Relaxed structures from a DFT study of Sb on N's site in GaN (P63mc)

They can include metastable forms, forms that only their symmetry keeps from distorting, and reference structures, such as a clean host or a free molecule. Many lattices were held, and may come from another functional. Learned potentials proposed many of the starting structures, and made any amorphous part.

A supercell with the defect (78 Ga, 77 N and 1 Sb atoms), relaxed in r2SCAN:
156
Lattice="11.1438 -2.7574 5.1846 -1.592 -8.2721 10.3692 6.3679 -5.5148 -10.3692" pbc="T T T"
N 7.956 -6.435 -8.41
Ga 6.348 -7.357 -7.806
N 6.35 -7.352 -5.865
N 9.58 -7.37 -5.855
N 4.749 -4.613 -5.863
N 12.73 -7.34 -5.789
Ga 7.965 -6.484 -5.289
Ga 6.38 -9.169 -5.185
Ga 9.553 -9.191 -5.171
Ga 4.777 -6.434 -5.19
Ga 11.135 -6.427 -5.173
N 7.961 -6.515 -3.367
N 6.295 -3.639 -3.367
N 15.903 -9.202 -3.254
N 6.369 -9.193 -3.235
N 9.556 -9.201 -3.225
N 12.734 -9.19 -3.234
N 4.785 -6.428 -3.231
N 11.128 -6.426 -3.218
N 3.172 -3.675 -3.238
Ga 7.961 -4.595 -3.073
Ga 4.778 -10.104 -2.593
Ga 7.96 -10.11 -2.592
Ga 11.151 -10.119 -2.596
Ga 14.32 -10.116 -2.593
Ga 6.379 -7.353 -2.601
Ga 9.537 -7.359 -2.593
Ga 12.722 -7.352 -2.588
Ga 15.896 -7.369 -2.62
Ga 4.774 -4.584 -2.602
Sb 7.964 -4.595 -0.694
N 6.355 -12.87 -0.633
N 4.739 -10.152 -0.644
N 11.184 -10.154 -0.648
N 7.954 -10.119 -0.637
N 14.331 -10.111 -0.64
N 6.306 -7.463 -0.644
N 9.607 -7.47 -0.637
N 3.182 -7.352 -0.639
N 12.731 -7.356 -0.635
N 4.644 -4.587 -0.642
N 11.283 -4.586 -0.635
N 3.163 -1.832 -0.634
Ga 4.757 -11.969 0.011
Ga 11.164 -11.974 -0.006
Ga 7.941 -11.944 0.001
Ga 14.331 -11.946 -0.001
Ga 6.322 -9.268 -0.006
Ga 9.598 -9.279 -0.001
Ga 12.744 -9.193 -0.001
Ga 4.777 -6.43 0.006
Ga 11.136 -6.432 0.005
Ga 14.323 -6.438 -0.007
Ga 3.084 -3.676 0
Ga 1.579 -0.914 0.011
Ga 7.956 -6.815 0.142
Ga 6.038 -3.493 0.144
N 9.545 -14.698 1.944
N 11.154 -11.956 1.943
N 3.182 -9.187 1.942
N 6.36 -9.203 1.942
N 9.569 -9.21 1.95
N 4.765 -11.956 1.961
N 7.957 -11.946 1.954
N 14.331 -11.945 1.953
N 12.74 -9.196 1.952
N 1.594 -6.431 1.953
N 4.778 -6.434 1.963
N 11.134 -6.433 1.961
N 3.163 -3.683 1.952
N 7.955 -6.516 2.058
N 6.297 -3.641 2.06
N 9.615 -3.644 2.063
Ga 7.954 -4.602 2.544
Ga 6.365 -12.867 2.583
Ga 9.56 -12.865 2.572
Ga 12.742 -12.868 2.59
Ga 4.768 -10.107 2.573
Ga 7.961 -10.098 2.572
Ga 11.156 -10.124 2.595
Ga 14.336 -10.106 2.593
Ga 3.18 -7.354 2.591
Ga 6.335 -7.382 2.641
Ga 9.576 -7.383 2.636
Ga 12.73 -7.358 2.584
Ga 1.578 -4.597 2.602
Ga 4.735 -4.61 2.642
Ga 11.18 -4.609 2.639
Ga 3.19 -1.845 2.574
Ga 6.357 -1.802 2.641
N 6.372 -12.863 4.544
N 9.579 -12.879 4.512
N 12.735 -12.868 4.541
N 1.653 -10.116 4.54
N 4.79 -10.086 4.511
N 7.969 -10.08 4.512
N 11.144 -10.118 4.545
N 12.678 -7.366 4.535
N 3.189 -7.349 4.545
N 7.946 -4.605 4.519
N 14.309 -15.625 4.577
N 6.351 -7.368 4.581
N 9.545 -7.362 4.574
N 1.596 -4.586 4.551
N 4.765 -4.609 4.581
N 11.144 -4.606 4.578
Ga 4.724 -11.925 5.08
Ga 8.012 -11.918 5.084
Ga 12.725 -14.695 5.201
Ga 11.151 -11.952 5.186
Ga 14.32 -11.947 5.177
Ga 3.213 -9.183 5.188
Ga 6.377 -9.206 5.197
Ga 9.559 -9.196 5.196
Ga 12.732 -9.196 5.184
Ga 1.61 -6.421 5.189
Ga 4.771 -6.443 5.21
Ga 7.947 -6.436 5.179
Ga 11.12 -6.444 5.202
Ga 6.367 -3.679 5.178
Ga 9.531 -3.69 5.165
N 8.034 -11.91 7.006
N 12.721 -14.7 7.145
N 11.156 -11.946 7.136
N 3.187 -9.184 7.138
N 9.561 -9.189 7.143
N 1.593 -6.432 7.14
N 7.953 -6.438 7.137
N 11.138 -6.439 7.142
N 6.375 -9.214 7.151
N 4.78 -6.447 7.154
Ga 9.555 -12.853 7.776
Ga 12.743 -12.865 7.777
Ga 1.603 -10.112 7.78
Ga 4.771 -10.122 7.775
Ga 7.976 -10.124 7.78
Ga 11.15 -10.11 7.779
Ga 6.373 -7.37 7.783
Ga 0.005 -7.349 7.782
Ga 3.181 -7.349 7.78
Ga 9.547 -7.35 7.776
N 11.171 -10.098 9.736
N 4.708 -10.009 9.731
N 8.041 -10.009 9.737
N 6.384 -7.372 9.734
N 3.165 -7.31 9.728
N 9.573 -7.306 9.725
Ga 11.246 -11.938 10.379
Ga 6.376 -9.21 10.378
Ga 3.132 -9.123 10.367
Ga 9.612 -9.116 10.377
Ga 8.295 -11.765 10.518
N 11.161 -11.945 12.332
N 6.368 -9.199 12.335
N 9.562 -9.182 12.329
Ga 7.968 -10.077 13.009
